Relaxed structures from a DFT study of CHCHCHCC adsorbed on Al-terminated RuAl(100)

They can include metastable forms and reference structures, such as a clean host or a free molecule. Learned potentials proposed many of the starting structures, and made any amorphous part.

A slab (Al48C5H3Ru36), relaxed in rev-vdW-DF2 with the first 48 atoms held:
92
Lattice="10.7907 0 0 -4.1503 9.9606 0 0 0 25" pbc="T T F"
Al 0 0 6
Al 4.15 0.83 6
Al 8.3 1.66 6
Al 1.66 2.49 6
Al 5.81 3.32 6
Al -0.83 4.15 6
Al 3.32 4.98 6
Al 7.471 5.81 6
Al 0.83 6.64 6
Al 4.98 7.471 6
Al -1.66 8.3 6
Al 2.49 9.131 6
Ru 2.075 0.415 7.496
Ru 6.225 1.245 7.496
Ru -0.415 2.075 7.496
Ru 3.735 2.905 7.496
Ru 7.886 3.735 7.496
Ru 1.245 4.565 7.496
Ru 5.395 5.395 7.496
Ru -1.245 6.225 7.496
Ru 2.905 7.056 7.496
Ru 7.055 7.886 7.496
Ru 0.415 8.716 7.496
Ru 4.565 9.546 7.496
Al 0 0 8.993
Al 4.15 0.83 8.993
Al 8.3 1.66 8.993
Al 1.66 2.49 8.993
Al 5.81 3.32 8.993
Al -0.83 4.15 8.993
Al 3.32 4.98 8.993
Al 7.471 5.81 8.993
Al 0.83 6.64 8.993
Al 4.98 7.471 8.993
Al -1.66 8.3 8.993
Al 2.49 9.131 8.993
Ru 2.075 0.415 10.489
Ru 6.225 1.245 10.489
Ru -0.415 2.075 10.489
Ru 3.735 2.905 10.489
Ru 7.886 3.735 10.489
Ru 1.245 4.565 10.489
Ru 5.395 5.395 10.489
Ru -1.245 6.225 10.489
Ru 2.905 7.056 10.489
Ru 7.055 7.886 10.489
Ru 0.415 8.716 10.489
Ru 4.565 9.546 10.489
Al 0.011 0.003 11.972
Al 4.154 0.772 11.988
Al 8.307 1.667 11.968
Al 1.61 2.475 11.969
Al 5.858 3.33 11.969
Al -0.834 4.148 11.997
Al 3.308 5.037 11.963
Al 7.462 5.803 11.972
Al 0.838 6.656 12.015
Al 4.974 7.461 11.974
Al -1.648 8.322 11.981
Al 2.48 9.107 11.978
Ru 3.723 2.918 13.329
Ru 6.218 1.235 13.47
Ru -0.418 2.085 13.516
Ru 1.265 4.547 13.525
Ru 5.396 5.357 13.538
Ru -1.243 6.239 13.463
Ru 7.054 7.89 13.525
Ru 4.567 9.54 13.516
Ru 2.114 0.44 13.563
Ru 7.88 3.731 13.579
Ru 2.888 7.045 13.557
Ru 0.418 8.739 13.645
Al 0.009 0.025 14.78
Al 8.292 1.65 14.782
Al 7.487 5.815 14.787
Al 4.971 7.446 14.78
Al -1.666 8.285 14.807
Al 2.506 9.146 14.811
Al 1.634 2.412 14.911
Al 5.734 3.247 14.867
Al -0.85 4.164 14.912
Al 3.382 4.993 14.863
Al 4.15 0.995 14.996
Al 0.815 6.625 14.995
C 0.787 4.814 15.869
C 1.831 3.91 16.201
C 4.643 2.234 16.576
C 3.057 4.278 16.891
H 5.489 1.815 17.154
C 4.161 3.408 17.191
H 3.001 5.185 17.512
H 4.781 3.8 18.011

A slab (Al48C5H3Ru36), relaxed in rev-vdW-DF2 with the first 48 atoms held:
92
Lattice="10.7907 0 0 -4.1503 9.9606 0 0 0 25" pbc="T T F"
Al 0 0 6
Al 4.15 0.83 6
Al 8.3 1.66 6
Al 1.66 2.49 6
Al 5.81 3.32 6
Al -0.83 4.15 6
Al 3.32 4.98 6
Al 7.471 5.81 6
Al 0.83 6.64 6
Al 4.98 7.471 6
Al -1.66 8.3 6
Al 2.49 9.131 6
Ru 2.075 0.415 7.496
Ru 6.225 1.245 7.496
Ru -0.415 2.075 7.496
Ru 3.735 2.905 7.496
Ru 7.886 3.735 7.496
Ru 1.245 4.565 7.496
Ru 5.395 5.395 7.496
Ru -1.245 6.225 7.496
Ru 2.905 7.056 7.496
Ru 7.055 7.886 7.496
Ru 0.415 8.716 7.496
Ru 4.565 9.546 7.496
Al 0 0 8.993
Al 4.15 0.83 8.993
Al 8.3 1.66 8.993
Al 1.66 2.49 8.993
Al 5.81 3.32 8.993
Al -0.83 4.15 8.993
Al 3.32 4.98 8.993
Al 7.471 5.81 8.993
Al 0.83 6.64 8.993
Al 4.98 7.471 8.993
Al -1.66 8.3 8.993
Al 2.49 9.131 8.993
Ru 2.075 0.415 10.489
Ru 6.225 1.245 10.489
Ru -0.415 2.075 10.489
Ru 3.735 2.905 10.489
Ru 7.886 3.735 10.489
Ru 1.245 4.565 10.489
Ru 5.395 5.395 10.489
Ru -1.245 6.225 10.489
Ru 2.905 7.056 10.489
Ru 7.055 7.886 10.489
Ru 0.415 8.716 10.489
Ru 4.565 9.546 10.489
Al 0.016 0.002 11.996
Al 4.106 0.835 11.974
Al 8.363 1.666 11.964
Al 1.665 2.486 11.991
Al 5.789 3.373 11.969
Al -0.836 4.134 11.996
Al 3.303 4.976 11.992
Al 7.463 5.803 11.987
Al 0.853 6.625 11.964
Al 4.976 7.477 11.976
Al -1.685 8.317 11.965
Al 2.504 9.091 11.963
Ru 6.245 1.263 13.327
Ru -1.241 6.219 13.446
Ru 7.859 3.708 13.536
Ru 5.397 5.403 13.518
Ru 7.057 7.874 13.545
Ru 0.409 8.728 13.453
Ru 4.534 9.542 13.544
Ru 2.13 0.414 13.612
Ru -0.416 2.087 13.555
Ru 3.755 2.869 13.563
Ru 1.218 4.557 13.571
Ru 2.889 7.075 13.567
Al 0 0.002 14.783
Al 1.666 2.489 14.824
Al 3.326 4.978 14.782
Al 0.789 6.664 14.777
Al 4.974 7.467 14.803
Al -1.629 8.263 14.784
Al 8.323 1.591 14.866
Al 5.72 3.351 14.912
Al 7.485 5.831 14.907
Al 2.415 9.211 14.865
Al 4.326 0.831 14.989
Al -0.856 4.168 14.986
C 8.13 4.197 15.868
C 7.227 3.151 16.191
C 5.562 0.334 16.57
C 7.602 1.924 16.881
H 0.993 9.45 17.148
C 6.736 0.82 17.185
H 8.505 1.992 17.507
H 7.127 0.202 18.007

A slab (Al48C5H3Ru36), relaxed in rev-vdW-DF2 with the first 48 atoms held:
92
Lattice="10.7907 0 0 -4.1503 9.9606 0 0 0 25" pbc="T T F"
Al 0 0 6
Al 4.15 0.83 6
Al 8.3 1.66 6
Al 1.66 2.49 6
Al 5.81 3.32 6
Al -0.83 4.15 6
Al 3.32 4.98 6
Al 7.471 5.81 6
Al 0.83 6.64 6
Al 4.98 7.471 6
Al -1.66 8.3 6
Al 2.49 9.131 6
Ru 2.075 0.415 7.496
Ru 6.225 1.245 7.496
Ru -0.415 2.075 7.496
Ru 3.735 2.905 7.496
Ru 7.886 3.735 7.496
Ru 1.245 4.565 7.496
Ru 5.395 5.395 7.496
Ru -1.245 6.225 7.496
Ru 2.905 7.056 7.496
Ru 7.055 7.886 7.496
Ru 0.415 8.716 7.496
Ru 4.565 9.546 7.496
Al 0 0 8.993
Al 4.15 0.83 8.993
Al 8.3 1.66 8.993
Al 1.66 2.49 8.993
Al 5.81 3.32 8.993
Al -0.83 4.15 8.993
Al 3.32 4.98 8.993
Al 7.471 5.81 8.993
Al 0.83 6.64 8.993
Al 4.98 7.471 8.993
Al -1.66 8.3 8.993
Al 2.49 9.131 8.993
Ru 2.075 0.415 10.489
Ru 6.225 1.245 10.489
Ru -0.415 2.075 10.489
Ru 3.735 2.905 10.489
Ru 7.886 3.735 10.489
Ru 1.245 4.565 10.489
Ru 5.395 5.395 10.489
Ru -1.245 6.225 10.489
Ru 2.905 7.056 10.489
Ru 7.055 7.886 10.489
Ru 0.415 8.716 10.489
Ru 4.565 9.546 10.489
Al 0.004 0.01 11.973
Al 4.162 0.795 11.988
Al 8.298 1.664 11.979
Al 1.637 2.494 11.978
Al 5.844 3.326 11.972
Al -0.826 4.143 11.984
Al 3.315 4.991 11.983
Al 7.445 5.804 11.97
Al 0.837 6.658 11.993
Al 4.976 7.466 11.972
Al -1.656 8.32 11.972
Al 2.485 9.119 11.982
Ru 3.744 2.883 13.424
Ru 2.1 0.435 13.52
Ru 6.207 1.236 13.533
Ru -0.408 2.099 13.549
Ru 7.915 3.746 13.55
Ru 1.241 4.573 13.484
Ru -1.257 6.232 13.451
Ru 2.904 7.022 13.536
Ru 7.045 7.889 13.526
Ru 4.569 9.547 13.519
Ru 5.374 5.381 13.558
Ru 0.414 8.725 13.589
Al 0.024 0.023 14.78
Al 8.291 1.658 14.791
Al 5.801 3.3 14.776
Al 7.486 5.816 14.786
Al 4.957 7.466 14.802
Al -1.664 8.299 14.783
Al 2.499 9.111 14.798
Al 1.677 2.456 14.896
Al 0.808 6.646 14.914
Al 4.127 0.88 15.049
Al -0.816 4.187 14.972
Al 3.328 4.928 14.954
C 0.861 4.878 15.833
C 2.014 4.206 16.327
C 4.047 1.409 16.974
C 1.983 2.93 16.966
H 1.025 2.711 17.473
C 3.154 2.232 17.576
H 4.818 1.012 17.658
H 3.232 2.397 18.664

A slab (Al48C5H3Ru36), relaxed in rev-vdW-DF2 with the first 48 atoms held:
92
Lattice="10.7907 0 0 -4.1503 9.9606 0 0 0 25" pbc="T T F"
Al 0 0 6
Al 4.15 0.83 6
Al 8.3 1.66 6
Al 1.66 2.49 6
Al 5.81 3.32 6
Al -0.83 4.15 6
Al 3.32 4.98 6
Al 7.471 5.81 6
Al 0.83 6.64 6
Al 4.98 7.471 6
Al -1.66 8.3 6
Al 2.49 9.131 6
Ru 2.075 0.415 7.496
Ru 6.225 1.245 7.496
Ru -0.415 2.075 7.496
Ru 3.735 2.905 7.496
Ru 7.886 3.735 7.496
Ru 1.245 4.565 7.496
Ru 5.395 5.395 7.496
Ru -1.245 6.225 7.496
Ru 2.905 7.056 7.496
Ru 7.055 7.886 7.496
Ru 0.415 8.716 7.496
Ru 4.565 9.546 7.496
Al 0 0 8.993
Al 4.15 0.83 8.993
Al 8.3 1.66 8.993
Al 1.66 2.49 8.993
Al 5.81 3.32 8.993
Al -0.83 4.15 8.993
Al 3.32 4.98 8.993
Al 7.471 5.81 8.993
Al 0.83 6.64 8.993
Al 4.98 7.471 8.993
Al -1.66 8.3 8.993
Al 2.49 9.131 8.993
Ru 2.075 0.415 10.489
Ru 6.225 1.245 10.489
Ru -0.415 2.075 10.489
Ru 3.735 2.905 10.489
Ru 7.886 3.735 10.489
Ru 1.245 4.565 10.489
Ru 5.395 5.395 10.489
Ru -1.245 6.225 10.489
Ru 2.905 7.056 10.489
Ru 7.055 7.886 10.489
Ru 0.415 8.716 10.489
Ru 4.565 9.546 10.489
Al 4.143 0.862 11.959
Al 8.302 1.659 11.983
Al 1.657 2.488 11.982
Al 5.816 3.316 11.978
Al -0.823 4.149 11.977
Al 3.331 4.974 11.97
Al 7.471 5.809 11.993
Al 0.836 6.609 11.963
Al 4.993 7.477 11.973
Al -1.702 8.304 11.972
Al 2.511 9.142 11.976
Al 6.629 9.954 11.99
Ru 0.39 8.716 13.392
Ru -0.411 2.073 13.534
Ru 3.735 2.92 13.513
Ru 7.888 3.758 13.529
Ru -1.231 6.263 13.498
Ru 2.906 7.056 13.468
Ru 7.054 7.859 13.529
Ru 2.09 0.381 13.579
Ru 6.223 1.207 13.558
Ru 1.253 4.581 13.567
Ru 5.431 5.397 13.558
Ru 4.525 9.539 13.587
Al 4.157 0.841 14.769
Al 8.297 1.69 14.805
Al 1.668 2.486 14.795
Al 5.819 3.306 14.791
Al -0.843 4.194 14.785
Al 3.341 5.012 14.791
Al 0.841 6.703 14.84
Al 4.977 7.46 14.798
Al 6.626 9.929 14.789
Al 2.429 9.05 14.946
Al -1.715 8.254 14.964
Al 7.529 5.83 15.06
C 1.225 8.33 16.397
C 0.079 8.047 16.854
C 7.968 5.879 17.015
C -1.333 7.953 17.015
H -1.691 8.866 17.532
C -1.973 6.726 17.635
H 7.572 5.086 17.672
H -1.733 6.588 18.701

A slab (Al48C5H3Ru36), relaxed in rev-vdW-DF2 with the first 48 atoms held:
92
Lattice="10.7907 0 0 -4.1503 9.9606 0 0 0 25" pbc="T T F"
Al 0 0 6
Al 4.15 0.83 6
Al 8.3 1.66 6
Al 1.66 2.49 6
Al 5.81 3.32 6
Al -0.83 4.15 6
Al 3.32 4.98 6
Al 7.471 5.81 6
Al 0.83 6.64 6
Al 4.98 7.471 6
Al -1.66 8.3 6
Al 2.49 9.131 6
Ru 2.075 0.415 7.496
Ru 6.225 1.245 7.496
Ru -0.415 2.075 7.496
Ru 3.735 2.905 7.496
Ru 7.886 3.735 7.496
Ru 1.245 4.565 7.496
Ru 5.395 5.395 7.496
Ru -1.245 6.225 7.496
Ru 2.905 7.056 7.496
Ru 7.055 7.886 7.496
Ru 0.415 8.716 7.496
Ru 4.565 9.546 7.496
Al 0 0 8.993
Al 4.15 0.83 8.993
Al 8.3 1.66 8.993
Al 1.66 2.49 8.993
Al 5.81 3.32 8.993
Al -0.83 4.15 8.993
Al 3.32 4.98 8.993
Al 7.471 5.81 8.993
Al 0.83 6.64 8.993
Al 4.98 7.471 8.993
Al -1.66 8.3 8.993
Al 2.49 9.131 8.993
Ru 2.075 0.415 10.489
Ru 6.225 1.245 10.489
Ru -0.415 2.075 10.489
Ru 3.735 2.905 10.489
Ru 7.886 3.735 10.489
Ru 1.245 4.565 10.489
Ru 5.395 5.395 10.489
Ru -1.245 6.225 10.489
Ru 2.905 7.056 10.489
Ru 7.055 7.886 10.489
Ru 0.415 8.716 10.489
Ru 4.565 9.546 10.489
Al 4.199 0.845 11.969
Al 8.294 1.653 11.968
Al 1.656 2.548 11.988
Al 5.8 3.317 11.972
Al -0.82 4.174 11.978
Al 3.308 4.959 11.981
Al 7.476 5.82 11.974
Al 0.822 6.625 12.015
Al 4.988 7.478 11.972
Al -1.649 8.245 11.964
Al 2.493 9.133 11.997
Al 6.592 9.951 11.969
Ru 2.086 0.403 13.33
Ru 6.226 1.236 13.517
Ru -0.409 2.086 13.469
Ru 7.883 3.741 13.516
Ru 5.396 5.391 13.525
Ru 2.902 7.043 13.464
Ru 7.054 7.925 13.539
Ru 0.394 8.734 13.525
Ru 3.695 2.881 13.564
Ru 1.241 4.542 13.645
Ru -1.23 6.237 13.557
Ru 4.569 9.55 13.58
Al 8.308 1.671 14.782
Al 5.8 3.296 14.78
Al -0.847 4.136 14.811
Al 3.325 4.997 14.807
Al 7.479 5.835 14.78
Al 4.963 7.466 14.787
Al 0.074 0.073 14.866
Al 4.174 0.908 14.911
Al -1.723 8.289 14.865
Al 2.507 9.117 14.913
Al 1.659 2.328 14.995
Al 0.843 6.657 14.996
C 0.868 8.468 15.871
C -0.175 9.372 16.204
C 1.163 1.091 16.575
C -1.402 9.006 16.893
H 0.316 1.51 17.15
C -2.508 9.877 17.19
H -1.349 8.099 17.513
H -3.129 9.485 18.009
